Relaxed structures from a DFT study of these cases:
- a 2-atom Sb cluster on Mo(110)
- a single Sb adatom on Mo(110)
- a 3-atom Sb cluster on Mo(110)
- a 4-atom Sb cluster on Mo(110)
- a 5-atom Sb cluster on Mo(110)
- a 6-atom Sb cluster on Mo(110)

They can include metastable forms and reference structures, such as a clean host or a free molecule. Learned potentials proposed many of the starting structures, and made any amorphous part.

A slab (Mo96Sb), relaxed in r2SCAN+rVV10 with the first 48 atoms held:
97
Lattice="10.8887 -7.6995 0 7.2591 10.266 0 0 0 25.2" pbc="T T F"
Mo 7.259 -5.133 2
Mo 9.981 -5.133 2
Mo 3.63 -2.566 2
Mo 6.352 -2.566 2
Mo 9.074 -2.566 2
Mo 11.796 -2.566 2
Mo 0 0 2
Mo 2.722 0 2
Mo 5.444 0 2
Mo 8.166 0 2
Mo 10.889 0 2
Mo 13.611 0 2
Mo 1.815 2.566 2
Mo 4.537 2.566 2
Mo 7.259 2.566 2
Mo 9.981 2.566 2
Mo 12.704 2.566 2
Mo 15.426 2.566 2
Mo 3.63 5.133 2
Mo 6.352 5.133 2
Mo 9.074 5.133 2
Mo 11.796 5.133 2
Mo 5.444 7.7 2
Mo 8.166 7.7 2
Mo 9.074 -6.416 4.223
Mo 5.444 -3.85 4.223
Mo 8.166 -3.85 4.223
Mo 10.889 -3.85 4.223
Mo 1.815 -1.283 4.223
Mo 4.537 -1.283 4.223
Mo 7.259 -1.283 4.223
Mo 9.981 -1.283 4.223
Mo 12.704 -1.283 4.223
Mo 0.907 1.283 4.223
Mo 3.63 1.283 4.223
Mo 6.352 1.283 4.223
Mo 9.074 1.283 4.223
Mo 11.796 1.283 4.223
Mo 14.518 1.283 4.223
Mo 2.722 3.85 4.223
Mo 5.444 3.85 4.223
Mo 8.166 3.85 4.223
Mo 10.889 3.85 4.223
Mo 13.611 3.85 4.223
Mo 4.537 6.416 4.223
Mo 7.259 6.416 4.223
Mo 9.981 6.416 4.223
Mo 6.352 8.983 4.223
Mo 3.627 -2.565 6.449
Mo 9.062 -2.583 6.424
Mo 0.002 -0.002 6.449
Mo 2.724 0.002 6.449
Mo 5.445 0.004 6.45
Mo 1.818 2.569 6.449
Mo 12.715 2.583 6.424
Mo 9.07 5.131 6.45
Mo 5.443 7.696 6.45
Mo 8.165 7.698 6.449
Mo 7.259 -5.133 6.453
Mo 9.982 -5.137 6.456
Mo 6.348 -2.567 6.456
Mo 11.792 -2.566 6.462
Mo 14.51 -2.561 6.46
Mo 8.169 -0.004 6.463
Mo 10.889 0 6.456
Mo 13.609 0.004 6.463
Mo 4.539 2.569 6.457
Mo 7.267 2.561 6.46
Mo 9.985 2.566 6.463
Mo 15.429 2.567 6.456
Mo 6.35 5.13 6.458
Mo 11.795 5.137 6.456
Mo 9.08 -6.42 8.589
Mo 10.896 -3.862 8.587
Mo 5.438 -3.845 8.589
Mo 8.167 -3.849 8.567
Mo 13.601 -3.84 8.586
Mo 9.932 -1.353 8.595
Mo 1.815 -1.283 8.582
Mo 4.53 -1.273 8.581
Mo 7.245 -1.281 8.587
Mo 15.413 -1.277 8.587
Mo 0.919 1.28 8.581
Mo 3.63 1.284 8.586
Mo 6.364 1.278 8.587
Mo 14.533 1.281 8.587
Mo 11.845 1.353 8.595
Mo 5.444 3.85 8.584
Mo 8.176 3.84 8.587
Mo 13.61 3.849 8.567
Mo 10.882 3.863 8.587
Mo 7.259 6.416 8.586
Mo 9.969 6.42 8.581
Mo 6.359 8.973 8.581
Mo 12.697 -1.278 8.664
Mo 9.081 1.279 8.664
Sb 10.888 0 10.735

A slab (Mo96Sb), relaxed in RPBE with the first 48 atoms held:
97
Lattice="10.9981 -7.7769 0 7.3321 10.3691 0 0 0 25.4533" pbc="T T F"
Mo 7.332 -5.185 2.02
Mo 10.081 -5.185 2.02
Mo 3.667 -2.592 2.02
Mo 6.416 -2.592 2.02
Mo 9.165 -2.592 2.02
Mo 11.915 -2.592 2.02
Mo 0 0 2.02
Mo 2.749 0 2.02
Mo 5.499 0 2.02
Mo 8.248 0 2.02
Mo 10.998 0 2.02
Mo 13.748 0 2.02
Mo 1.833 2.592 2.02
Mo 4.583 2.592 2.02
Mo 7.332 2.592 2.02
Mo 10.081 2.592 2.02
Mo 12.832 2.592 2.02
Mo 15.581 2.592 2.02
Mo 3.667 5.185 2.02
Mo 6.416 5.185 2.02
Mo 9.165 5.185 2.02
Mo 11.915 5.185 2.02
Mo 5.499 7.777 2.02
Mo 8.248 7.777 2.02
Mo 9.165 -6.481 4.265
Mo 5.499 -3.889 4.265
Mo 8.248 -3.889 4.265
Mo 10.998 -3.889 4.265
Mo 1.833 -1.296 4.265
Mo 4.583 -1.296 4.265
Mo 7.332 -1.296 4.265
Mo 10.081 -1.296 4.265
Mo 12.832 -1.296 4.265
Mo 0.916 1.296 4.265
Mo 3.667 1.296 4.265
Mo 6.416 1.296 4.265
Mo 9.165 1.296 4.265
Mo 11.915 1.296 4.265
Mo 14.664 1.296 4.265
Mo 2.749 3.889 4.265
Mo 5.499 3.889 4.265
Mo 8.248 3.889 4.265
Mo 10.998 3.889 4.265
Mo 13.748 3.889 4.265
Mo 4.583 6.48 4.265
Mo 7.332 6.48 4.265
Mo 10.081 6.48 4.265
Mo 6.416 9.073 4.265
Mo 7.332 -5.184 6.52
Mo 10.083 -5.189 6.521
Mo 3.663 -2.59 6.518
Mo 6.411 -2.593 6.521
Mo 9.152 -2.61 6.487
Mo 11.909 -2.59 6.529
Mo 14.654 -2.585 6.527
Mo 0.003 -0.002 6.518
Mo 2.752 0.003 6.517
Mo 5.503 0.005 6.518
Mo 8.252 -0.005 6.529
Mo 10.998 0 6.519
Mo 13.744 0.005 6.529
Mo 1.836 2.597 6.518
Mo 4.585 2.595 6.525
Mo 7.343 2.585 6.527
Mo 10.088 2.59 6.528
Mo 12.844 2.61 6.487
Mo 15.585 2.592 6.521
Mo 6.413 5.182 6.525
Mo 9.162 5.18 6.518
Mo 11.913 5.188 6.521
Mo 5.496 7.772 6.518
Mo 8.246 7.774 6.517
Mo 8.25 -3.887 8.647
Mo 13.746 3.887 8.647
Mo 9.169 -6.484 8.664
Mo 5.495 -3.885 8.664
Mo 11.003 -3.897 8.667
Mo 13.735 -3.874 8.668
Mo 10.035 -1.363 8.68
Mo 1.833 -1.296 8.664
Mo 4.576 -1.289 8.664
Mo 7.322 -1.295 8.667
Mo 12.822 -1.29 8.744
Mo 15.563 -1.289 8.668
Mo 0.926 1.292 8.663
Mo 3.664 1.294 8.661
Mo 6.433 1.289 8.668
Mo 9.174 1.289 8.744
Mo 14.674 1.295 8.667
Mo 11.961 1.362 8.68
Mo 5.499 3.888 8.662
Mo 8.261 3.874 8.667
Mo 10.993 3.897 8.667
Mo 7.333 6.483 8.661
Mo 10.072 6.484 8.663
Mo 6.422 9.065 8.664
Sb 10.998 -0.001 10.858

A slab (Mo96Sb), relaxed in PBEsol with the first 48 atoms held:
97
Lattice="10.8412 -7.6659 0 7.2275 10.2212 0 0 0 25.0901" pbc="T T F"
Mo 7.227 -5.111 1.991
Mo 9.938 -5.111 1.991
Mo 3.614 -2.555 1.991
Mo 6.324 -2.555 1.991
Mo 9.034 -2.555 1.991
Mo 11.745 -2.555 1.991
Mo 0 0 1.991
Mo 2.71 0 1.991
Mo 5.42 0 1.991
Mo 8.13 0 1.991
Mo 10.841 0 1.991
Mo 13.552 0 1.991
Mo 1.807 2.555 1.991
Mo 4.517 2.555 1.991
Mo 7.227 2.555 1.991
Mo 9.937 2.555 1.991
Mo 12.649 2.555 1.991
Mo 15.359 2.555 1.991
Mo 3.614 5.111 1.991
Mo 6.324 5.111 1.991
Mo 9.035 5.111 1.991
Mo 11.745 5.111 1.991
Mo 5.42 7.666 1.991
Mo 8.13 7.666 1.991
Mo 9.034 -6.388 4.205
Mo 5.42 -3.833 4.205
Mo 8.13 -3.833 4.205
Mo 10.841 -3.833 4.205
Mo 1.807 -1.277 4.205
Mo 4.517 -1.277 4.205
Mo 7.227 -1.278 4.205
Mo 9.938 -1.278 4.205
Mo 12.649 -1.277 4.205
Mo 0.903 1.277 4.205
Mo 3.614 1.277 4.205
Mo 6.324 1.277 4.205
Mo 9.034 1.277 4.205
Mo 11.745 1.277 4.205
Mo 14.455 1.277 4.205
Mo 2.71 3.833 4.205
Mo 5.42 3.833 4.205
Mo 8.13 3.833 4.205
Mo 10.841 3.833 4.205
Mo 13.552 3.833 4.205
Mo 4.517 6.388 4.205
Mo 7.227 6.388 4.205
Mo 9.938 6.388 4.205
Mo 6.324 8.944 4.205
Mo 7.228 -5.111 6.423
Mo 9.94 -5.113 6.424
Mo 3.611 -2.554 6.419
Mo 6.321 -2.554 6.424
Mo 9.023 -2.572 6.392
Mo 11.741 -2.554 6.432
Mo 14.446 -2.549 6.43
Mo 0.002 -0.002 6.419
Mo 2.712 0.002 6.418
Mo 5.422 0.005 6.42
Mo 8.133 -0.003 6.432
Mo 10.841 0 6.421
Mo 13.549 0.003 6.432
Mo 7.236 2.549 6.429
Mo 1.811 2.559 6.42
Mo 4.519 2.559 6.425
Mo 9.942 2.554 6.432
Mo 12.66 2.572 6.392
Mo 15.362 2.554 6.424
Mo 6.322 5.107 6.425
Mo 9.03 5.107 6.42
Mo 11.742 5.113 6.424
Mo 5.419 7.661 6.42
Mo 8.129 7.664 6.418
Mo 9.039 -6.392 8.54
Mo 5.416 -3.829 8.54
Mo 8.132 -3.832 8.526
Mo 10.849 -3.847 8.545
Mo 13.541 -3.822 8.545
Mo 1.807 -1.278 8.539
Mo 4.511 -1.269 8.539
Mo 7.212 -1.275 8.545
Mo 9.888 -1.348 8.543
Mo 15.345 -1.271 8.545
Mo 0.913 1.274 8.539
Mo 3.614 1.278 8.538
Mo 6.338 1.271 8.545
Mo 11.794 1.348 8.543
Mo 14.47 1.276 8.545
Mo 5.421 3.833 8.54
Mo 8.141 3.822 8.545
Mo 10.834 3.847 8.545
Mo 13.551 3.832 8.526
Mo 7.227 6.388 8.538
Mo 9.928 6.392 8.539
Mo 6.331 8.935 8.539
Mo 12.64 -1.272 8.619
Mo 9.043 1.272 8.619
Sb 10.841 0 10.678

A slab (Mo96Sb2), relaxed in r2SCAN+rVV10 with the first 48 atoms held:
98
Lattice="10.8887 -7.6995 0 7.2591 10.266 0 0 0 25.2" pbc="T T F"
Mo 7.259 -5.133 2
Mo 9.981 -5.133 2
Mo 3.63 -2.566 2
Mo 6.352 -2.566 2
Mo 9.074 -2.566 2
Mo 11.796 -2.566 2
Mo 0 0 2
Mo 2.722 0 2
Mo 5.444 0 2
Mo 8.166 0 2
Mo 10.889 0 2
Mo 13.611 0 2
Mo 1.815 2.566 2
Mo 4.537 2.566 2
Mo 7.259 2.566 2
Mo 9.981 2.566 2
Mo 12.704 2.566 2
Mo 15.426 2.566 2
Mo 3.63 5.133 2
Mo 6.352 5.133 2
Mo 9.074 5.133 2
Mo 11.796 5.133 2
Mo 5.444 7.7 2
Mo 8.166 7.7 2
Mo 9.074 -6.416 4.223
Mo 5.444 -3.85 4.223
Mo 8.166 -3.85 4.223
Mo 10.889 -3.85 4.223
Mo 1.815 -1.283 4.223
Mo 4.537 -1.283 4.223
Mo 7.259 -1.283 4.223
Mo 9.981 -1.283 4.223
Mo 12.704 -1.283 4.223
Mo 0.907 1.283 4.223
Mo 3.63 1.283 4.223
Mo 6.352 1.283 4.223
Mo 9.074 1.283 4.223
Mo 11.796 1.283 4.223
Mo 14.518 1.283 4.223
Mo 2.722 3.85 4.223
Mo 5.444 3.85 4.223
Mo 8.166 3.85 4.223
Mo 10.889 3.85 4.223
Mo 13.611 3.85 4.223
Mo 4.537 6.416 4.223
Mo 7.259 6.416 4.223
Mo 9.981 6.416 4.223
Mo 6.352 8.983 4.223
Mo 9.973 -5.145 6.428
Mo 11.805 -2.554 6.428
Mo 13.622 0.016 6.418
Mo 9.977 2.565 6.449
Mo 15.414 2.55 6.418
Mo 6.352 5.129 6.449
Mo 9.074 5.133 6.447
Mo 11.796 5.137 6.449
Mo 8.171 7.701 6.449
Mo 12.695 -5.127 6.468
Mo 3.634 -2.561 6.453
Mo 6.365 -2.57 6.459
Mo 9.082 -2.572 6.467
Mo 2.714 0.011 6.459
Mo 5.444 0 6.464
Mo 8.174 -0.011 6.459
Mo 10.889 0.005 6.456
Mo 4.524 2.57 6.459
Mo 7.255 2.561 6.453
Mo 12.699 2.57 6.455
Mo 3.634 5.135 6.456
Mo 14.513 5.131 6.456
Mo 5.449 7.696 6.455
Mo 7.259 10.261 6.456
Mo 14.518 1.283 8.545
Mo 5.45 -3.845 8.583
Mo 10.889 -3.85 8.594
Mo 1.817 -1.276 8.583
Mo 4.539 -1.28 8.582
Mo 7.296 -1.309 8.594
Mo 12.748 -1.221 8.557
Mo 3.593 1.309 8.594
Mo 6.349 1.28 8.582
Mo 9.071 1.276 8.583
Mo 11.786 1.295 8.594
Mo 5.438 3.845 8.583
Mo 8.165 3.849 8.582
Mo 16.289 3.787 8.557
Mo 10.873 3.86 8.579
Mo 13.597 3.855 8.594
Mo 4.551 6.411 8.594
Mo 7.274 6.405 8.58
Mo 9.982 6.418 8.582
Mo 6.362 8.972 8.594
Mo 11.778 -6.431 8.668
Mo 8.159 -3.871 8.668
Mo 13.619 -3.828 8.668
Mo 9.999 -1.268 8.668
Sb 9.915 -5.228 10.779
Sb 11.863 -2.471 10.779

A slab (Mo96Sb2), relaxed in r2SCAN+rVV10 with the first 48 atoms held:
98
Lattice="10.8887 -7.6995 0 7.2591 10.266 0 0 0 25.2" pbc="T T F"
Mo 7.259 -5.133 2
Mo 9.981 -5.133 2
Mo 3.63 -2.566 2
Mo 6.352 -2.566 2
Mo 9.074 -2.566 2
Mo 11.796 -2.566 2
Mo 0 0 2
Mo 2.722 0 2
Mo 5.444 0 2
Mo 8.166 0 2
Mo 10.889 0 2
Mo 13.611 0 2
Mo 1.815 2.566 2
Mo 4.537 2.566 2
Mo 7.259 2.566 2
Mo 9.981 2.566 2
Mo 12.704 2.566 2
Mo 15.426 2.566 2
Mo 3.63 5.133 2
Mo 6.352 5.133 2
Mo 9.074 5.133 2
Mo 11.796 5.133 2
Mo 5.444 7.7 2
Mo 8.166 7.7 2
Mo 9.074 -6.416 4.223
Mo 5.444 -3.85 4.223
Mo 8.166 -3.85 4.223
Mo 10.889 -3.85 4.223
Mo 1.815 -1.283 4.223
Mo 4.537 -1.283 4.223
Mo 7.259 -1.283 4.223
Mo 9.981 -1.283 4.223
Mo 12.704 -1.283 4.223
Mo 0.907 1.283 4.223
Mo 3.63 1.283 4.223
Mo 6.352 1.283 4.223
Mo 9.074 1.283 4.223
Mo 11.796 1.283 4.223
Mo 14.518 1.283 4.223
Mo 2.722 3.85 4.223
Mo 5.444 3.85 4.223
Mo 8.166 3.85 4.223
Mo 10.889 3.85 4.223
Mo 13.611 3.85 4.223
Mo 4.537 6.416 4.223
Mo 7.259 6.416 4.223
Mo 9.981 6.416 4.223
Mo 6.352 8.983 4.223
Mo 8.184 0.012 6.438
Mo 10.906 0.021 6.421
Mo 3.628 5.128 6.447
Mo 6.35 5.131 6.449
Mo 11.779 5.112 6.421
Mo 14.501 5.121 6.438
Mo 5.446 7.701 6.449
Mo 8.168 7.705 6.447
Mo 9.971 -5.127 6.469
Mo 12.697 -5.131 6.459
Mo 3.631 -2.568 6.462
Mo 6.359 -2.563 6.464
Mo 9.066 -2.57 6.465
Mo 11.795 -2.565 6.462
Mo 0.004 0.002 6.451
Mo 2.729 -0.003 6.459
Mo 5.454 -0.006 6.469
Mo 13.618 -0.001 6.454
Mo 4.533 2.564 6.451
Mo 7.256 2.566 6.452
Mo 9.977 2.571 6.455
Mo 12.708 2.562 6.455
Mo 15.429 2.567 6.451
Mo 9.067 5.134 6.454
Mo 9.074 -6.417 8.591
Mo 11.789 -6.413 8.589
Mo 10.889 -3.863 8.649
Mo 13.595 -3.847 8.591
Mo 1.831 -1.285 8.591
Mo 12.727 -1.3 8.59
Mo 10.019 -1.216 8.585
Mo 3.637 1.279 8.59
Mo 6.352 1.285 8.591
Mo 9.064 1.304 8.575
Mo 11.797 1.277 8.566
Mo 14.53 1.279 8.593
Mo 13.622 3.829 8.575
Mo 5.443 3.851 8.58
Mo 8.155 3.854 8.593
Mo 10.888 3.855 8.566
Mo 12.666 6.35 8.585
Mo 4.537 6.409 8.58
Mo 7.259 6.424 8.58
Mo 9.958 6.433 8.589
Mo 6.352 8.981 8.58
Mo 8.118 -3.91 8.663
Mo 4.537 -1.269 8.65
Mo 7.306 -1.222 8.663
Sb 6.17 -2.598 10.816
Sb 9.255 -2.536 10.816

A slab (Mo96Sb2), relaxed in RPBE with the first 48 atoms held:
98
Lattice="10.9981 -7.7769 0 7.3321 10.3691 0 0 0 25.4533" pbc="T T F"
Mo 7.332 -5.185 2.02
Mo 10.081 -5.185 2.02
Mo 3.667 -2.592 2.02
Mo 6.416 -2.592 2.02
Mo 9.165 -2.592 2.02
Mo 11.915 -2.592 2.02
Mo 0 0 2.02
Mo 2.749 0 2.02
Mo 5.499 0 2.02
Mo 8.248 0 2.02
Mo 10.998 0 2.02
Mo 13.748 0 2.02
Mo 1.833 2.592 2.02
Mo 4.583 2.592 2.02
Mo 7.332 2.592 2.02
Mo 10.081 2.592 2.02
Mo 12.832 2.592 2.02
Mo 15.581 2.592 2.02
Mo 3.667 5.185 2.02
Mo 6.416 5.185 2.02
Mo 9.165 5.185 2.02
Mo 11.915 5.185 2.02
Mo 5.499 7.777 2.02
Mo 8.248 7.777 2.02
Mo 9.165 -6.481 4.265
Mo 5.499 -3.889 4.265
Mo 8.248 -3.889 4.265
Mo 10.998 -3.889 4.265
Mo 1.833 -1.296 4.265
Mo 4.583 -1.296 4.265
Mo 7.332 -1.296 4.265
Mo 10.081 -1.296 4.265
Mo 12.832 -1.296 4.265
Mo 0.916 1.296 4.265
Mo 3.667 1.296 4.265
Mo 6.416 1.296 4.265
Mo 9.165 1.296 4.265
Mo 11.915 1.296 4.265
Mo 14.664 1.296 4.265
Mo 2.749 3.889 4.265
Mo 5.499 3.889 4.265
Mo 8.248 3.889 4.265
Mo 10.998 3.889 4.265
Mo 13.748 3.889 4.265
Mo 4.583 6.48 4.265
Mo 7.332 6.48 4.265
Mo 10.081 6.48 4.265
Mo 6.416 9.073 4.265
Mo 10.074 -5.195 6.49
Mo 12.82 -5.177 6.535
Mo 3.671 -2.585 6.521
Mo 6.433 -2.597 6.528
Mo 9.176 -2.6 6.535
Mo 11.922 -2.582 6.49
Mo 2.739 0.015 6.528
Mo 5.499 0 6.53
Mo 8.259 -0.015 6.528
Mo 11.001 0.004 6.522
Mo 13.76 0.017 6.48
Mo 4.565 2.597 6.528
Mo 7.327 2.585 6.521
Mo 10.076 2.59 6.516
Mo 12.825 2.597 6.52
Mo 15.568 2.575 6.48
Mo 3.669 5.189 6.522
Mo 6.415 5.179 6.516
Mo 9.165 5.184 6.516
Mo 11.915 5.19 6.516
Mo 14.661 5.18 6.522
Mo 5.505 7.772 6.52
Mo 8.254 7.779 6.516
Mo 7.329 10.365 6.522
Mo 12.871 -1.24 8.643
Mo 14.664 1.296 8.619
Mo 16.457 3.832 8.643
Mo 5.508 -3.889 8.664
Mo 10.998 -3.889 8.683
Mo 1.829 -1.288 8.664
Mo 4.582 -1.297 8.656
Mo 7.374 -1.326 8.674
Mo 3.624 1.326 8.674
Mo 6.416 1.297 8.656
Mo 9.169 1.288 8.664
Mo 11.905 1.301 8.669
Mo 5.49 3.889 8.664
Mo 8.25 3.891 8.661
Mo 10.985 3.898 8.661
Mo 13.74 3.895 8.669
Mo 4.59 6.474 8.669
Mo 7.346 6.471 8.661
Mo 10.08 6.478 8.661
Mo 6.425 9.068 8.669
Mo 11.896 -6.492 8.751
Mo 8.244 -3.91 8.751
Mo 13.752 -3.867 8.751
Mo 10.101 -1.285 8.751
Sb 10.012 -5.284 10.904
Sb 11.985 -2.493 10.905

A slab (Mo96Sb2), relaxed in PBEsol with the first 48 atoms held:
98
Lattice="10.8412 -7.6659 0 7.2275 10.2212 0 0 0 25.0901" pbc="T T F"
Mo 7.227 -5.111 1.991
Mo 9.938 -5.111 1.991
Mo 3.614 -2.555 1.991
Mo 6.324 -2.555 1.991
Mo 9.034 -2.555 1.991
Mo 11.745 -2.555 1.991
Mo 0 0 1.991
Mo 2.71 0 1.991
Mo 5.42 0 1.991
Mo 8.13 0 1.991
Mo 10.841 0 1.991
Mo 13.552 0 1.991
Mo 1.807 2.555 1.991
Mo 4.517 2.555 1.991
Mo 7.227 2.555 1.991
Mo 9.937 2.555 1.991
Mo 12.649 2.555 1.991
Mo 15.359 2.555 1.991
Mo 3.614 5.111 1.991
Mo 6.324 5.111 1.991
Mo 9.035 5.111 1.991
Mo 11.745 5.111 1.991
Mo 5.42 7.666 1.991
Mo 8.13 7.666 1.991
Mo 9.034 -6.388 4.205
Mo 5.42 -3.833 4.205
Mo 8.13 -3.833 4.205
Mo 10.841 -3.833 4.205
Mo 1.807 -1.277 4.205
Mo 4.517 -1.277 4.205
Mo 7.227 -1.278 4.205
Mo 9.938 -1.278 4.205
Mo 12.649 -1.277 4.205
Mo 0.903 1.277 4.205
Mo 3.614 1.277 4.205
Mo 6.324 1.277 4.205
Mo 9.034 1.277 4.205
Mo 11.745 1.277 4.205
Mo 14.455 1.277 4.205
Mo 2.71 3.833 4.205
Mo 5.42 3.833 4.205
Mo 8.13 3.833 4.205
Mo 10.841 3.833 4.205
Mo 13.552 3.833 4.205
Mo 4.517 6.388 4.205
Mo 7.227 6.388 4.205
Mo 9.938 6.388 4.205
Mo 6.324 8.944 4.205
Mo 9.93 -5.122 6.389
Mo 12.642 -5.106 6.434
Mo 6.338 -2.559 6.429
Mo 9.04 -2.56 6.435
Mo 3.619 -2.548 6.423
Mo 11.752 -2.544 6.39
Mo 2.703 0.012 6.429
Mo 5.421 0 6.43
Mo 8.139 -0.012 6.43
Mo 10.841 0.004 6.426
Mo 13.562 0.014 6.39
Mo 7.223 2.549 6.423
Mo 15.348 2.541 6.39
Mo 4.503 2.559 6.429
Mo 9.932 2.553 6.418
Mo 12.642 2.559 6.426
Mo 3.618 5.112 6.426
Mo 6.324 5.105 6.418
Mo 9.034 5.111 6.419
Mo 11.745 5.116 6.418
Mo 14.451 5.109 6.426
Mo 5.426 7.662 6.426
Mo 8.136 7.668 6.418
Mo 7.228 10.217 6.426
Mo 5.427 -3.833 8.542
Mo 10.841 -3.833 8.522
Mo 1.804 -1.272 8.542
Mo 4.518 -1.277 8.534
Mo 12.688 -1.222 8.516
Mo 6.324 1.277 8.534
Mo 9.037 1.272 8.542
Mo 11.733 1.287 8.549
Mo 14.455 1.278 8.504
Mo 5.414 3.834 8.542
Mo 8.131 3.834 8.537
Mo 10.829 3.841 8.539
Mo 13.538 3.841 8.549
Mo 16.222 3.777 8.515
Mo 4.53 6.38 8.549
Mo 7.239 6.38 8.539
Mo 9.937 6.387 8.537
Mo 6.336 8.934 8.549
Mo 11.729 -6.402 8.625
Mo 8.123 -3.852 8.625
Mo 13.56 -3.813 8.625
Mo 7.264 -1.304 8.552
Mo 9.954 -1.263 8.626
Mo 3.577 1.304 8.552
Sb 9.891 -5.175 10.725
Sb 11.79 -2.492 10.726

A slab (Mo96Sb3), relaxed in r2SCAN+rVV10 with the first 48 atoms held:
99
Lattice="10.8887 -7.6995 0 7.2591 10.266 0 0 0 25.2" pbc="T T F"
Mo 7.259 -5.133 2
Mo 9.981 -5.133 2
Mo 3.63 -2.566 2
Mo 6.352 -2.566 2
Mo 9.074 -2.566 2
Mo 11.796 -2.566 2
Mo 0 0 2
Mo 2.722 0 2
Mo 5.444 0 2
Mo 8.166 0 2
Mo 10.889 0 2
Mo 13.611 0 2
Mo 1.815 2.566 2
Mo 4.537 2.566 2
Mo 7.259 2.566 2
Mo 9.981 2.566 2
Mo 12.704 2.566 2
Mo 15.426 2.566 2
Mo 3.63 5.133 2
Mo 6.352 5.133 2
Mo 9.074 5.133 2
Mo 11.796 5.133 2
Mo 5.444 7.7 2
Mo 8.166 7.7 2
Mo 9.074 -6.416 4.223
Mo 5.444 -3.85 4.223
Mo 8.166 -3.85 4.223
Mo 10.889 -3.85 4.223
Mo 1.815 -1.283 4.223
Mo 4.537 -1.283 4.223
Mo 7.259 -1.283 4.223
Mo 9.981 -1.283 4.223
Mo 12.704 -1.283 4.223
Mo 0.907 1.283 4.223
Mo 3.63 1.283 4.223
Mo 6.352 1.283 4.223
Mo 9.074 1.283 4.223
Mo 11.796 1.283 4.223
Mo 14.518 1.283 4.223
Mo 2.722 3.85 4.223
Mo 5.444 3.85 4.223
Mo 8.166 3.85 4.223
Mo 10.889 3.85 4.223
Mo 13.611 3.85 4.223
Mo 4.537 6.416 4.223
Mo 7.259 6.416 4.223
Mo 9.981 6.416 4.223
Mo 6.352 8.983 4.223
Mo 7.259 -5.133 6.411
Mo 9.081 -2.557 6.429
Mo 10.889 0 6.382
Mo 7.255 2.57 6.445
Mo 12.697 2.557 6.429
Mo 3.634 5.13 6.445
Mo 10.876 -7.69 6.458
Mo 9.979 -5.128 6.463
Mo 12.692 -5.131 6.456
Mo 3.643 -2.576 6.458
Mo 6.357 -2.566 6.463
Mo 11.801 -2.568 6.456
Mo 2.72 -0.004 6.46
Mo 5.45 -0.01 6.456
Mo 8.163 0.004 6.456
Mo 13.614 -0.004 6.456
Mo 16.327 0.011 6.456
Mo 4.534 2.562 6.452
Mo 9.976 2.568 6.456
Mo 15.42 2.567 6.463
Mo 6.355 5.138 6.452
Mo 9.086 5.131 6.456
Mo 11.798 5.128 6.463
Mo 8.169 7.703 6.46
Mo 10.028 -1.218 8.546
Mo 11.75 1.218 8.546
Mo 11.771 -6.398 8.587
Mo 8.17 -3.845 8.568
Mo 1.815 -1.283 8.583
Mo 4.562 -1.301 8.587
Mo 12.717 -1.293 8.588
Mo 3.629 1.283 8.583
Mo 6.343 1.289 8.58
Mo 9.06 1.293 8.588
Mo 17.215 1.301 8.587
Mo 2.731 3.844 8.58
Mo 13.608 3.845 8.568
Mo 5.444 3.85 8.588
Mo 8.158 3.856 8.58
Mo 4.545 6.41 8.58
Mo 7.26 6.417 8.583
Mo 10.006 6.398 8.587
Mo 9.074 -6.416 8.67
Mo 5.444 -3.849 8.67
Mo 10.905 -3.829 8.669
Mo 7.273 -1.261 8.669
Mo 14.505 1.261 8.669
Mo 10.873 3.83 8.669
Sb 7.258 -5.132 10.823
Sb 9.146 -2.466 10.764
Sb 12.632 2.465 10.764
